Relaxed point defects in HgCd4Se5 (P3m1)

Each is one defect in a periodic cell, named by the atoms that it adds and removes. Nearby atoms may have rearranged, and its site needn't be the most stable one. Unless it was free, the lattice is the bulk crystal's, which may come from another functional.

One Se vacancy (Cd32Hg8Se39, charge +2), relaxed in r2SCAN+rVV10:
79
Lattice="8.6448 0 0 4.3224 7.4867 0 0 0 35.2704" pbc="T T T"
Se 8.542 7.409 2.543
Se 6.301 3.689 2.56
Se 10.717 3.674 2.624
Se 12.846 7.304 2.552
Cd 8.491 2.369 2.665
Cd 4.184 2.356 3.408
Cd 6.387 6.153 3.35
Cd 10.633 6.154 3.412
Se 6.666 6.381 6.01
Se 4.46 2.474 6.098
Se 10.835 6.37 6.097
Hg 2.683 4.052 7.168
Hg 6.223 4.161 7.272
Hg 4.507 7.082 7.283
Hg 4.523 0.144 7.361
Se 10.736 3.684 9.665
Se 6.387 3.653 9.778
Se 12.857 7.427 9.804
Se 8.538 7.404 9.875
Cd 8.571 2.44 10.68
Cd 4.16 2.414 10.762
Cd 6.343 6.125 10.779
Cd 10.674 6.1 10.764
Se 8.702 2.544 13.253
Se 4.379 2.553 13.322
Se 6.538 6.285 13.334
Se 10.872 6.278 13.323
Cd 0.079 0.083 14.244
Cd 4.411 0.07 14.24
Cd 6.578 3.803 14.246
Cd 2.23 3.801 14.252
Se 6.438 3.702 16.823
Se 10.75 3.703 16.828
Se 8.593 7.448 16.819
Se 12.916 7.458 16.821
Cd 4.251 2.439 17.723
Cd 8.572 2.442 17.746
Cd 6.409 6.184 17.721
Cd 10.735 6.186 17.723
Se 4.369 2.531 20.323
Se 8.692 2.533 20.34
Se 6.531 6.276 20.321
Se 10.853 6.276 20.323
Cd 0.067 0.049 21.205
Cd 4.389 0.052 21.207
Cd 2.231 3.798 21.207
Cd 6.546 3.799 21.205
Se 6.447 3.716 23.828
Se 10.774 3.715 23.83
Se 8.612 7.458 23.832
Se 12.933 7.454 23.828
Cd 4.271 2.452 24.681
Cd 8.592 2.451 24.664
Cd 6.432 6.195 24.678
Cd 10.755 6.195 24.68
Se 4.358 2.528 27.327
Se 8.678 2.522 27.309
Se 6.513 6.263 27.324
Se 10.845 6.265 27.327
Cd 0.052 0.049 28.146
Cd 4.371 0.041 28.128
Cd 2.204 3.781 28.139
Cd 6.542 3.782 28.146
Se 6.453 3.7 30.819
Se 10.738 3.698 30.809
Se 8.594 7.452 30.795
Se 12.918 7.474 30.819
Cd 4.254 2.451 31.556
Cd 6.412 6.188 31.569
Cd 10.741 6.186 31.557
Cd 8.579 2.448 31.68
Se 4.382 2.561 34.253
Se 6.595 6.316 34.259
Se 10.873 6.279 34.254
Se 8.71 2.546 34.394
Hg 0.133 0.028 35.073
Hg 4.494 0.126 35.094
Hg 6.559 3.879 35.084
Hg 2.329 3.863 35.156

One Se vacancy (Cd32Hg8Se39, charge -2), relaxed in r2SCAN+rVV10:
79
Lattice="8.6448 0 0 4.3224 7.4867 0 0 0 35.2704" pbc="T T T"
Hg 4.517 0.121 0.185
Hg 4.523 7.485 0.249
Hg 2.242 3.775 0.254
Hg 6.732 3.831 0.356
Se 8.377 7.321 2.738
Se 10.554 3.589 2.836
Se 12.771 7.364 2.781
Se 6.364 3.513 2.891
Cd 4.054 2.293 3.728
Cd 10.549 6.103 3.7
Cd 6.207 6.031 3.846
Cd 8.478 2.308 4.148
Hg 9.025 0.715 6.294
Se 4.48 2.562 6.284
Se 10.727 6.573 6.265
Se 6.349 6.016 6.441
Hg 8.087 3.829 6.589
Hg 2.588 4.154 6.949
Hg 4.013 0.084 7.07
Se 8.625 0.111 9.354
Se 6.472 3.753 9.412
Se 10.769 3.805 9.683
Se 4.235 0.045 9.801
Cd 6.293 6.184 10.318
Cd 10.845 6.348 10.335
Cd 8.516 2.493 10.417
Cd 4.354 2.596 10.414
Se 8.664 2.553 13.145
Se 6.477 6.29 13.089
Se 10.843 6.329 13.108
Se 4.354 2.572 13.16
Cd 4.338 0.062 13.906
Cd 10.841 3.845 13.925
Cd 0.047 0.074 13.994
Cd 6.53 3.833 13.984
Se 8.605 7.474 16.64
Se 6.452 3.739 16.695
Se 10.768 3.74 16.652
Se 12.933 7.482 16.702
Cd 4.261 2.465 17.509
Cd 8.601 2.481 17.547
Cd 6.439 6.221 17.547
Cd 10.742 6.215 17.524
Se 4.352 2.521 20.206
Se 8.68 2.524 20.235
Se 6.517 6.269 20.234
Se 10.835 6.266 20.216
Cd 0.045 0.04 21.111
Cd 4.377 0.048 21.114
Cd 2.219 3.789 21.112
Cd 6.529 3.784 21.108
Se 6.449 3.702 23.774
Se 10.773 3.705 23.776
Se 8.612 7.445 23.777
Se 12.932 7.442 23.776
Cd 4.268 2.436 24.692
Cd 8.591 2.435 24.69
Cd 6.43 6.18 24.697
Cd 10.751 6.181 24.702
Se 4.349 2.493 27.331
Se 8.673 2.487 27.331
Se 6.512 6.237 27.337
Se 10.826 6.239 27.342
Cd 0.049 0.012 28.286
Cd 4.369 0.024 28.29
Cd 2.211 3.758 28.273
Cd 6.536 3.757 28.271
Se 6.378 3.605 30.881
Se 10.706 3.625 30.886
Se 8.53 7.381 30.903
Se 12.861 7.361 30.898
Cd 4.179 2.359 31.895
Cd 8.515 2.355 31.855
Cd 6.342 6.069 31.854
Cd 10.654 6.092 31.862
Se 8.682 2.435 34.449
Se 6.577 6.194 34.441
Se 4.377 2.563 34.485
Se 10.852 6.205 34.454

One Se vacancy (Cd32Hg8Se39, charge +1, atomic moments summing to 0.5 μB), relaxed in r2SCAN+rVV10:
79
Lattice="8.6448 0 0 4.3224 7.4867 0 0 0 35.2704" pbc="T T T"
Hg 2.257 3.817 0.047
Se 8.555 7.429 2.542
Se 6.318 3.681 2.585
Se 4.219 7.22 2.586
Se 10.674 3.633 2.725
Cd 8.456 2.277 2.867
Cd 4.202 2.358 3.516
Cd 6.449 6.139 3.48
Cd 10.594 6.141 3.54
Se 6.63 6.319 6.088
Se 4.393 2.414 6.168
Se 10.895 6.316 6.15
Hg 8.833 0.5 6.915
Hg 2.513 3.957 7.15
Hg 6.188 4.084 7.26
Hg 8.806 7.459 7.279
Se 12.902 7.389 9.616
Se 10.717 3.678 9.708
Se 6.467 3.645 9.789
Se 8.57 7.42 9.849
Cd 8.605 2.299 10.662
Cd 4.217 2.444 10.661
Cd 6.345 6.162 10.67
Cd 10.758 6.157 10.667
Se 4.361 2.539 13.267
Se 8.691 2.538 13.26
Se 6.517 6.277 13.276
Se 10.858 6.273 13.274
Cd 0.063 0.065 14.19
Cd 4.385 0.053 14.173
Cd 2.226 3.797 14.195
Cd 6.546 3.797 14.183
Se 6.446 3.714 16.797
Se 10.767 3.714 16.806
Se 8.606 7.459 16.792
Se 12.927 7.46 16.803
Cd 4.266 2.45 17.691
Cd 8.586 2.451 17.694
Cd 6.427 6.195 17.689
Cd 10.746 6.196 17.691
Se 4.366 2.528 20.315
Se 8.69 2.532 20.317
Se 6.53 6.275 20.312
Se 10.848 6.275 20.314
Cd 0.063 0.05 21.181
Cd 4.385 0.051 21.194
Cd 2.226 3.796 21.187
Cd 6.545 3.796 21.183
Se 6.449 3.72 23.816
Se 10.775 3.717 23.82
Se 8.613 7.46 23.827
Se 12.937 7.455 23.814
Cd 4.274 2.457 24.679
Cd 8.593 2.451 24.659
Cd 6.434 6.197 24.683
Cd 10.76 6.197 24.678
Se 4.357 2.526 27.325
Se 8.675 2.519 27.305
Se 6.513 6.263 27.329
Se 10.845 6.264 27.324
Cd 0.051 0.049 28.172
Cd 4.374 0.041 28.155
Cd 2.203 3.778 28.155
Cd 6.542 3.78 28.171
Se 6.452 3.695 30.831
Se 10.736 3.693 30.812
Se 8.596 7.449 30.813
Se 12.915 7.468 30.832
Cd 4.249 2.449 31.61
Cd 6.407 6.183 31.632
Cd 10.74 6.175 31.617
Cd 8.581 2.444 31.73
Se 4.341 2.599 34.289
Se 10.895 6.217 34.295
Se 6.633 6.33 34.293
Se 8.678 2.515 34.411
Hg 0.15 0.002 35.149
Hg 6.548 3.891 35.136
Hg 4.585 0.171 35.156

One Se vacancy (Cd32Hg8Se39, charge -1, atomic moments summing to 0.6 μB), relaxed in r2SCAN+rVV10:
79
Lattice="8.6448 0 0 4.3224 7.4867 0 0 0 35.2704" pbc="T T T"
Hg 4.484 0.09 0.092
Hg 0.158 0.089 0.261
Hg 2.178 3.749 0.283
Hg 6.654 3.821 0.254
Se 8.398 7.302 2.694
Se 6.338 3.535 2.827
Se 12.763 7.388 2.831
Se 10.499 3.529 2.889
Cd 4.074 2.286 3.62
Cd 10.547 6.063 3.627
Cd 6.244 6.04 3.762
Cd 8.359 2.276 4.169
Se 4.514 2.424 6.215
Se 10.711 6.506 6.217
Se 6.24 6.073 6.365
Hg 8.764 0.796 6.59
Hg 7.42 3.532 6.588
Hg 2.831 4.192 6.963
Hg 8.303 7.455 7.101
Se 8.689 0.135 9.396
Se 6.592 3.748 9.388
Se 2.23 3.819 9.625
Se 4.324 0.045 9.768
Cd 6.392 6.198 10.323
Cd 4.427 2.592 10.417
Cd 10.906 6.333 10.397
Cd 8.647 2.529 10.474
Se 4.421 2.597 13.123
Se 8.726 2.59 13.149
Se 6.528 6.313 13.053
Se 10.892 6.359 13.11
Cd 4.383 0.095 13.933
Cd 0.106 0.101 14.009
Cd 2.272 3.872 13.954
Cd 6.582 3.868 14.014
Se 4.302 0.015 16.631
Se 10.794 3.763 16.645
Se 8.632 0.018 16.686
Se 6.471 3.766 16.69
Cd 4.282 2.489 17.54
Cd 10.76 6.239 17.539
Cd 8.619 2.502 17.554
Cd 6.457 6.249 17.566
Se 4.359 2.529 20.215
Se 8.684 2.532 20.228
Se 6.523 6.276 20.235
Se 10.841 6.274 20.215
Cd 0.051 0.05 21.122
Cd 4.382 0.052 21.125
Cd 2.22 3.796 21.121
Cd 6.537 3.79 21.121
Se 6.448 3.702 23.781
Se 10.772 3.702 23.779
Se 8.611 7.446 23.781
Se 12.933 7.445 23.781
Cd 4.268 2.437 24.7
Cd 8.59 2.437 24.699
Cd 6.431 6.181 24.7
Cd 10.751 6.18 24.697
Se 4.327 2.471 27.345
Se 8.65 2.476 27.346
Se 6.498 6.224 27.348
Se 10.81 6.222 27.343
Cd 2.189 3.743 28.267
Cd 6.504 3.742 28.268
Cd 4.35 7.48 28.268
Cd 8.678 7.486 28.295
Se 6.371 3.63 30.898
Se 10.705 3.633 30.896
Se 8.558 7.382 30.93
Se 12.864 7.355 30.897
Cd 8.513 2.352 31.795
Cd 6.36 6.101 31.845
Cd 4.182 2.372 31.878
Cd 10.682 6.089 31.882
Se 8.643 2.466 34.418
Se 4.318 2.558 34.497
Se 6.506 6.229 34.462
Se 10.869 6.179 34.501

One Hg vacancy (Cd32Hg7Se40, charge -2), loosely relaxed in r2SCAN+rVV10:
79
Lattice="8.6448 0 0 4.3224 7.4867 0 0 0 35.2704" pbc="T T T"
Hg 0.235 0.177 0.21
Hg 4.537 0.171 0.176
Hg 2.384 3.913 0.182
Hg 6.746 3.931 0.265
Se 10.637 3.602 2.726
Se 12.772 7.339 2.728
Se 8.46 7.385 2.726
Se 6.377 3.654 2.806
Cd 4.134 2.363 3.737
Cd 8.48 2.297 3.815
Cd 6.271 6.144 3.815
Cd 10.542 6.059 3.751
Se 4.487 2.618 6.278
Se 10.921 6.335 6.278
Se 8.769 2.111 6.393
Se 6.233 6.527 6.383
Hg 7.178 4.14 6.761
Hg 4.357 0.047 6.917
Hg 10.827 3.799 6.908
Se 12.904 7.433 9.456
Se 6.48 3.726 9.581
Se 10.72 3.698 9.698
Se 8.574 7.415 9.703
Cd 4.293 2.462 10.338
Cd 8.537 2.331 10.436
Cd 6.304 6.197 10.437
Cd 10.818 6.225 10.416
Se 4.36 2.525 13.116
Se 8.676 2.506 13.18
Se 6.505 6.267 13.18
Se 10.832 6.261 13.17
Cd 0.035 0.029 14.007
Cd 4.366 0.052 13.955
Cd 2.218 3.773 13.955
Cd 6.528 3.778 13.967
Se 6.449 3.718 16.694
Se 10.778 3.717 16.683
Se 8.611 7.472 16.683
Se 12.932 7.462 16.722
Cd 8.598 2.466 17.539
Cd 6.442 6.2 17.538
Cd 10.744 6.196 17.536
Cd 4.271 2.46 17.552
Se 4.356 2.522 20.24
Se 8.68 2.522 20.232
Se 6.52 6.264 20.231
Se 10.838 6.263 20.229
Cd 0.052 0.04 21.099
Cd 4.376 0.039 21.108
Cd 2.211 3.786 21.108
Cd 6.538 3.785 21.107
Se 6.454 3.719 23.771
Se 10.774 3.719 23.772
Se 8.615 7.461 23.772
Se 12.935 7.461 23.766
Cd 4.271 2.454 24.673
Cd 8.594 2.451 24.676
Cd 6.431 6.199 24.675
Cd 10.756 6.198 24.679
Se 4.359 2.525 27.311
Se 8.683 2.523 27.314
Se 6.52 6.271 27.314
Se 10.84 6.267 27.318
Cd 6.544 3.792 28.243
Cd 0.058 0.047 28.252
Cd 4.381 0.051 28.252
Cd 2.222 3.789 28.251
Se 6.403 3.684 30.856
Se 10.728 3.678 30.864
Se 8.562 7.435 30.865
Se 12.883 7.423 30.864
Cd 4.214 2.416 31.838
Cd 8.528 2.408 31.819
Cd 10.683 6.148 31.821
Cd 6.371 6.152 31.819
Se 4.45 2.599 34.422
Se 8.746 2.582 34.404
Se 6.587 6.315 34.406
Se 10.908 6.327 34.403

One Hg vacancy (Cd32Hg7Se40, charge -1, atomic moments summing to 0.7 μB), relaxed in r2SCAN+rVV10:
79
Lattice="8.6448 0 0 4.3224 7.4867 0 0 0 35.2704" pbc="T T T"
Hg 4.508 0.147 0.12
Hg 2.354 3.888 0.127
Hg 0.206 0.154 0.153
Hg 6.705 3.9 0.206
Se 10.638 3.606 2.712
Se 8.462 7.38 2.71
Se 12.788 7.359 2.718
Se 6.374 3.655 2.792
Cd 4.143 2.365 3.652
Cd 10.576 6.079 3.65
Cd 8.484 2.321 3.763
Cd 6.279 6.143 3.754
Se 4.439 2.601 6.242
Se 10.897 6.327 6.227
Se 8.796 2.164 6.365
Se 6.302 6.525 6.354
Hg 7.128 4.108 6.805
Hg 2.231 3.845 7.038
Hg 4.425 0.09 7.054
Se 12.891 7.42 9.374
Se 6.476 3.721 9.556
Se 10.722 3.697 9.726
Se 8.579 7.416 9.735
Cd 4.299 2.465 10.418
Cd 8.511 2.288 10.458
Cd 6.257 6.188 10.463
Cd 10.838 6.23 10.487
Se 4.365 2.53 13.132
Se 8.675 2.504 13.153
Se 6.504 6.265 13.157
Se 10.838 6.266 13.183
Cd 0.049 0.037 14.045
Cd 4.362 0.051 13.993
Cd 2.213 3.773 13.994
Cd 6.543 3.784 14.013
Se 6.454 3.722 16.699
Se 10.776 3.719 16.683
Se 8.61 7.47 16.682
Se 12.934 7.465 16.721
Cd 4.272 2.459 17.566
Cd 8.599 2.465 17.569
Cd 6.441 6.203 17.568
Cd 10.745 6.197 17.561
Se 4.358 2.523 20.236
Se 8.682 2.525 20.239
Se 6.522 6.266 20.238
Se 10.84 6.265 20.232
Cd 0.053 0.042 21.115
Cd 4.379 0.043 21.122
Cd 2.217 3.788 21.122
Cd 6.538 3.786 21.121
Se 6.454 3.717 23.778
Se 10.776 3.717 23.779
Se 8.615 7.46 23.779
Se 12.935 7.459 23.774
Cd 4.272 2.452 24.678
Cd 8.595 2.45 24.678
Cd 6.432 6.197 24.678
Cd 10.756 6.196 24.682
Se 4.356 2.522 27.322
Se 8.68 2.52 27.322
Se 6.517 6.267 27.322
Se 10.837 6.265 27.326
Cd 0.054 0.043 28.241
Cd 4.376 0.046 28.242
Cd 2.217 3.786 28.241
Cd 6.54 3.788 28.232
Se 6.411 3.69 30.861
Se 10.732 3.685 30.871
Se 8.566 7.44 30.871
Se 12.89 7.43 30.869
Cd 4.225 2.426 31.805
Cd 8.538 2.417 31.792
Cd 6.379 6.16 31.793
Cd 10.694 6.159 31.793
Se 4.432 2.583 34.419
Se 8.728 2.57 34.407
Se 6.57 6.3 34.408
Se 10.896 6.315 34.405

One Cd vacancy (Cd31Hg8Se40, charge -2), relaxed in r2SCAN+rVV10:
79
Lattice="8.6448 0 0 4.3224 7.4867 0 0 0 35.2704" pbc="T T T"
Hg 4.504 0.147 0.212
Hg 0.219 0.231 0.336
Hg 6.732 3.886 0.33
Hg 2.47 3.97 0.274
Se 10.563 3.588 2.743
Se 8.488 7.377 2.776
Se 8.495 0.228 2.876
Se 6.593 3.493 2.864
Cd 4.208 2.511 3.396
Cd 6.127 6.026 3.383
Cd 10.791 6.109 3.391
Se 8.686 2.545 5.792
Se 4.364 2.613 6.145
Se 10.92 6.244 6.14
Se 6.505 6.262 6.109
Hg 4.448 0.093 6.734
Hg 0.152 0.249 6.919
Hg 10.745 3.74 6.919
Hg 6.744 3.783 6.935
Se 8.571 7.429 9.585
Se 6.423 3.69 9.678
Se 10.734 3.69 9.689
Se 12.9 7.449 9.666
Cd 4.239 2.399 10.445
Cd 10.702 6.191 10.446
Cd 8.562 2.432 10.516
Cd 6.411 6.186 10.459
Se 4.347 2.509 13.169
Se 8.668 2.514 13.22
Se 6.509 6.259 13.182
Se 10.828 6.26 13.17
Cd 0.039 0.023 14.031
Cd 4.366 0.033 14.029
Cd 2.214 3.782 14.023
Cd 6.514 3.78 14.028
Se 6.446 3.72 16.716
Se 10.774 3.72 16.712
Se 8.611 7.462 16.715
Se 12.932 7.46 16.718
Cd 4.268 2.455 17.59
Cd 8.593 2.457 17.581
Cd 6.431 6.199 17.59
Cd 10.753 6.198 17.59
Se 8.685 2.528 20.244
Se 4.361 2.527 20.25
Se 6.523 6.27 20.25
Se 10.845 6.27 20.251
Cd 4.383 0.048 21.156
Cd 0.06 0.05 21.154
Cd 2.221 3.791 21.158
Cd 6.545 3.79 21.155
Se 6.446 3.711 23.791
Se 10.769 3.713 23.794
Se 8.607 7.456 23.792
Se 12.929 7.457 23.791
Cd 4.263 2.445 24.727
Cd 8.585 2.447 24.726
Cd 6.423 6.189 24.722
Cd 10.746 6.191 24.727
Se 4.365 2.525 27.339
Se 8.687 2.53 27.337
Se 6.522 6.271 27.334
Se 10.845 6.276 27.339
Cd 4.382 0.05 28.303
Cd 0.067 0.055 28.298
Cd 2.231 3.8 28.295
Cd 6.55 3.798 28.298
Se 6.393 3.68 30.885
Se 10.711 3.671 30.881
Se 8.546 7.412 30.892
Se 12.878 7.417 30.885
Cd 4.195 2.401 31.861
Cd 8.508 2.394 31.886
Cd 6.349 6.14 31.899
Cd 10.68 6.137 31.866
Se 4.453 2.576 34.425
Se 8.786 2.617 34.429
Se 10.922 6.361 34.428
Se 6.538 6.302 34.472

One Cd vacancy (Cd31Hg8Se40, charge -1, atomic moments summing to 0.7 μB), relaxed in r2SCAN+rVV10:
79
Lattice="8.6448 0 0 4.3224 7.4867 0 0 0 35.2704" pbc="T T T"
Hg 4.468 0.125 0.161
Hg 2.417 3.938 0.211
Hg 0.193 0.211 0.3
Hg 6.719 3.87 0.288
Se 10.618 3.611 2.735
Se 6.576 3.507 2.843
Se 8.494 7.37 2.756
Se 8.503 0.221 2.859
Cd 6.133 6.034 3.404
Cd 10.764 6.126 3.441
Cd 4.209 2.455 3.454
Se 8.693 2.552 5.73
Se 4.354 2.604 6.146
Se 10.903 6.244 6.139
Se 6.498 6.264 6.101
Hg 4.453 0.1 6.815
Hg 0.173 0.294 6.949
Hg 10.75 3.749 6.981
Hg 6.798 3.791 6.966
Se 6.42 3.684 9.646
Se 8.563 7.424 9.584
Se 12.895 7.448 9.632
Se 10.726 3.687 9.686
Cd 4.236 2.394 10.476
Cd 8.548 2.422 10.543
Cd 6.396 6.177 10.48
Cd 10.697 6.192 10.478
Se 4.347 2.511 13.161
Se 8.666 2.515 13.211
Se 6.506 6.26 13.166
Se 10.828 6.261 13.163
Cd 4.365 0.034 14.045
Cd 2.214 3.783 14.041
Cd 6.515 3.784 14.049
Cd 0.041 0.025 14.051
Se 6.444 3.723 16.714
Se 10.772 3.722 16.708
Se 8.609 7.464 16.711
Se 12.931 7.461 16.716
Cd 4.266 2.457 17.601
Cd 8.591 2.459 17.592
Cd 6.43 6.202 17.603
Cd 10.75 6.199 17.601
Se 8.684 2.527 20.248
Se 4.359 2.527 20.255
Se 6.521 6.27 20.256
Se 10.843 6.27 20.255
Cd 4.38 0.048 21.161
Cd 0.058 0.05 21.159
Cd 2.218 3.791 21.163
Cd 6.543 3.789 21.158
Se 6.449 3.714 23.8
Se 10.771 3.716 23.804
Se 8.609 7.458 23.802
Se 12.931 7.46 23.801
Cd 4.267 2.45 24.72
Cd 8.589 2.45 24.722
Cd 6.427 6.193 24.717
Cd 10.75 6.195 24.721
Se 4.359 2.519 27.348
Se 8.681 2.524 27.35
Se 6.518 6.265 27.344
Se 10.839 6.268 27.349
Cd 0.058 0.045 28.276
Cd 4.376 0.043 28.281
Cd 2.223 3.79 28.276
Cd 6.54 3.789 28.276
Se 6.409 3.69 30.89
Se 10.735 3.683 30.89
Se 8.567 7.425 30.899
Se 12.896 7.424 30.89
Cd 4.222 2.414 31.835
Cd 8.538 2.41 31.831
Cd 10.703 6.154 31.835
Cd 6.378 6.156 31.857
Se 4.449 2.575 34.438
Se 8.778 2.604 34.416
Se 10.916 6.356 34.435
Se 6.533 6.297 34.465

One interstitial Se atom (Cd32Hg8Se41, charge -2), relaxed in r2SCAN+rVV10:
81
Lattice="8.6448 0 0 4.3224 7.4867 0 0 0 35.2704" pbc="T T T"
Hg 2.472 3.875 0.042
Hg 8.629 0.029 0.132
Hg 4.472 0.265 0.122
Se 6.324 3.496 2.398
Se 10.706 3.583 2.571
Se 8.465 7.307 2.629
Se 12.781 7.215 2.69
Cd 8.471 2.295 3.391
Cd 6.324 5.877 3.497
Cd 4.15 2.281 3.717
Cd 10.532 5.997 3.685
Se 5.948 2.174 5.74
Se 2.591 2.147 5.907
Se 8.614 2.291 6.01
Se 6.59 6.217 6.043
Se 10.437 6.011 6.304
Hg 4.143 7.154 6.444
Hg 4.348 0.493 7.149
Hg 5.801 4.207 7.502
Hg 3.142 4.106 7.749
Se 4.255 7.364 9.497
Se 4.244 0.08 9.799
Se 6.544 3.719 10.067
Se 10.623 3.714 10.172
Cd 8.553 2.179 10.643
Cd 6.352 6.275 10.577
Cd 10.75 6.291 10.574
Cd 4.267 2.56 10.681
Se 6.488 6.336 13.289
Se 10.833 6.35 13.293
Se 8.667 2.484 13.361
Se 4.361 2.562 13.384
Cd 10.822 3.842 14.016
Cd 4.35 0.069 14.133
Cd 6.561 3.846 14.075
Cd 0.036 0.046 14.242
Se 10.758 3.754 16.738
Se 4.288 0 16.813
Se 6.451 3.755 16.78
Se 12.932 7.479 16.897
Cd 4.256 2.505 17.58
Cd 8.598 2.51 17.626
Cd 10.739 6.199 17.648
Cd 6.451 6.212 17.66
Se 4.354 2.552 20.258
Se 8.684 2.553 20.294
Se 6.526 6.289 20.319
Se 10.835 6.284 20.308
Cd 0.051 0.068 21.132
Cd 4.38 0.086 21.146
Cd 6.53 3.8 21.14
Cd 2.223 3.803 21.156
Se 6.436 3.714 23.781
Se 10.764 3.713 23.793
Se 8.598 7.467 23.787
Se 12.921 7.459 23.777
Cd 4.261 2.454 24.68
Cd 8.577 2.45 24.659
Cd 6.418 6.195 24.657
Cd 10.74 6.198 24.658
Se 4.35 2.521 27.298
Se 8.665 2.514 27.28
Se 6.503 6.253 27.278
Se 10.824 6.254 27.279
Cd 0.041 0.036 28.179
Cd 4.363 0.037 28.184
Cd 2.203 3.78 28.196
Cd 6.539 3.784 28.215
Se 6.354 3.634 30.809
Se 10.658 3.643 30.789
Se 8.518 7.371 30.777
Se 12.845 7.384 30.774
Cd 4.126 2.347 31.715
Cd 6.322 6.109 31.728
Cd 10.663 6.119 31.708
Cd 8.474 2.351 31.755
Se 8.829 2.446 34.319
Se 4.516 2.609 34.258
Se 10.768 6.28 34.292
Se 6.509 6.444 34.29
Hg 6.927 4.046 35.199

One interstitial Se atom (Cd32Hg8Se41, charge -1, atomic moments summing to 0.6 μB), loosely relaxed in r2SCAN+rVV10:
81
Lattice="8.6448 0 0 4.3224 7.4867 0 0 0 35.2704" pbc="T T T"
Hg 8.65 0.021 0.06
Hg 4.443 0.201 0.072
Se 6.299 3.52 2.432
Se 10.677 3.571 2.535
Se 8.478 7.308 2.626
Se 12.786 7.23 2.652
Cd 8.454 2.294 3.367
Cd 6.315 5.92 3.475
Cd 10.566 5.988 3.6
Cd 4.131 2.289 3.661
Se 5.934 2.132 5.784
Se 2.609 2.112 5.917
Se 8.595 2.322 6.037
Se 6.614 6.218 6.069
Se 10.522 6.064 6.239
Hg 4.219 7.202 6.595
Hg 4.393 0.461 7.222
Hg 5.842 4.176 7.425
Hg 3.033 4.077 7.575
Se 12.884 7.401 9.517
Se 4.24 0.041 9.826
Se 6.451 3.746 9.975
Se 10.705 3.73 10.039
Cd 8.556 2.291 10.547
Cd 6.325 6.29 10.641
Cd 10.752 6.28 10.63
Cd 4.249 2.493 10.773
Se 8.669 2.524 13.248
Se 6.491 6.333 13.302
Se 10.835 6.344 13.31
Se 4.366 2.565 13.42
Cd 6.581 3.841 14.128
Cd 10.816 3.841 14.089
Cd 4.355 0.065 14.182
Cd 8.682 0.098 14.213
Se 6.452 3.752 16.792
Se 10.749 3.75 16.765
Se 8.604 7.484 16.83
Se 8.607 0.003 16.851
Cd 4.254 2.5 17.622
Cd 8.586 2.497 17.669
Cd 6.43 6.215 17.677
Cd 10.746 6.21 17.667
Se 4.362 2.556 20.274
Se 8.686 2.555 20.311
Se 6.524 6.295 20.317
Se 10.843 6.289 20.309
Cd 0.054 0.073 21.165
Cd 4.383 0.083 21.162
Cd 2.228 3.809 21.173
Cd 6.537 3.811 21.165
Se 6.438 3.714 23.796
Se 10.765 3.713 23.802
Se 8.6 7.465 23.795
Se 12.921 7.459 23.797
Cd 4.261 2.453 24.686
Cd 8.579 2.451 24.673
Cd 6.42 6.194 24.67
Cd 10.739 6.195 24.67
Se 4.353 2.523 27.306
Se 8.668 2.518 27.295
Se 6.505 6.258 27.292
Se 10.826 6.258 27.292
Cd 0.042 0.039 28.181
Cd 4.365 0.04 28.182
Cd 2.206 3.782 28.192
Cd 6.539 3.787 28.209
Se 6.367 3.641 30.813
Se 10.677 3.642 30.797
Se 8.53 7.38 30.787
Se 12.852 7.385 30.788
Cd 4.155 2.359 31.699
Cd 8.492 2.36 31.725
Cd 6.338 6.119 31.704
Cd 10.667 6.118 31.695
Se 8.795 2.45 34.313
Se 4.489 2.571 34.27
Se 10.769 6.265 34.298
Se 6.508 6.382 34.294
Hg 6.851 3.97 35.189
Hg 2.433 3.846 35.262

One interstitial Hg atom (Cd32Hg9Se40, charge +2), loosely relaxed in r2SCAN+rVV10:
81
Lattice="8.6448 0 0 4.3224 7.4867 0 0 0 35.2704" pbc="T T T"
Hg 4.384 0.02 0.043
Hg 10.674 3.772 0.042
Hg 6.057 3.738 0.174
Hg 12.087 7.024 0.795
Se 10.678 3.756 2.644
Se 8.504 7.377 2.632
Se 6.267 3.601 2.724
Se 12.858 7.465 3.086
Cd 4.028 2.322 3.671
Cd 8.507 2.588 3.663
Cd 6.405 6.039 3.665
Cd 10.512 6.122 3.84
Se 4.453 2.643 6.196
Se 8.764 2.653 6.23
Se 6.661 6.38 6.209
Se 10.916 6.343 6.345
Hg 0.277 0.216 7.193
Hg 4.585 0.288 7.299
Hg 2.415 3.896 7.293
Hg 6.738 3.998 7.277
Se 12.85 7.391 9.743
Se 6.352 3.639 9.797
Se 10.683 3.638 9.83
Se 8.513 7.386 9.819
Cd 4.169 2.367 10.723
Cd 8.487 2.359 10.696
Cd 6.311 6.116 10.7
Cd 10.668 6.128 10.684
Se 4.393 2.541 13.298
Se 8.71 2.535 13.276
Se 6.55 6.282 13.279
Se 10.878 6.284 13.27
Cd 0.089 0.06 14.171
Cd 4.416 0.057 14.164
Cd 2.246 3.808 14.162
Cd 6.578 3.806 14.17
Se 6.458 3.713 16.778
Se 10.782 3.714 16.773
Se 8.62 7.459 16.773
Se 12.943 7.459 16.778
Cd 4.279 2.452 17.638
Cd 8.602 2.454 17.63
Cd 6.442 6.194 17.627
Cd 10.762 6.195 17.628
Se 4.391 2.536 20.271
Se 8.709 2.539 20.261
Se 6.551 6.273 20.258
Se 10.877 6.286 20.258
Cd 4.404 0.049 21.084
Cd 0.091 0.057 21.082
Cd 2.241 3.805 21.078
Cd 6.569 3.799 21.104
Se 10.797 3.746 23.731
Se 4.336 7.473 23.739
Se 8.648 7.454 23.738
Se 6.491 3.731 23.763
Cd 4.292 2.46 24.481
Cd 8.641 2.462 24.541
Cd 10.807 6.222 24.537
Cd 6.47 6.216 24.561
Se 4.388 2.535 27.152
Se 8.774 2.542 27.222
Se 6.586 6.302 27.247
Se 10.924 6.314 27.222
Cd 6.579 3.777 27.847
Cd 0.119 0.074 28.034
Cd 4.452 0.082 27.989
Cd 2.294 3.83 27.983
Se 6.418 3.601 30.542
Se 2.244 3.827 30.687
Se 8.729 7.483 30.692
Se 0.188 0.099 30.767
Cd 6.606 6.058 31.232
Cd 8.664 2.67 31.381
Cd 10.961 6.33 31.352
Cd 4.278 2.447 31.566
Hg 1.083 0.486 34.006
Se 6.848 5.865 34.003
Se 8.498 2.715 34.107
Se 10.748 6.2 34.142
Se 4.105 2.431 34.248
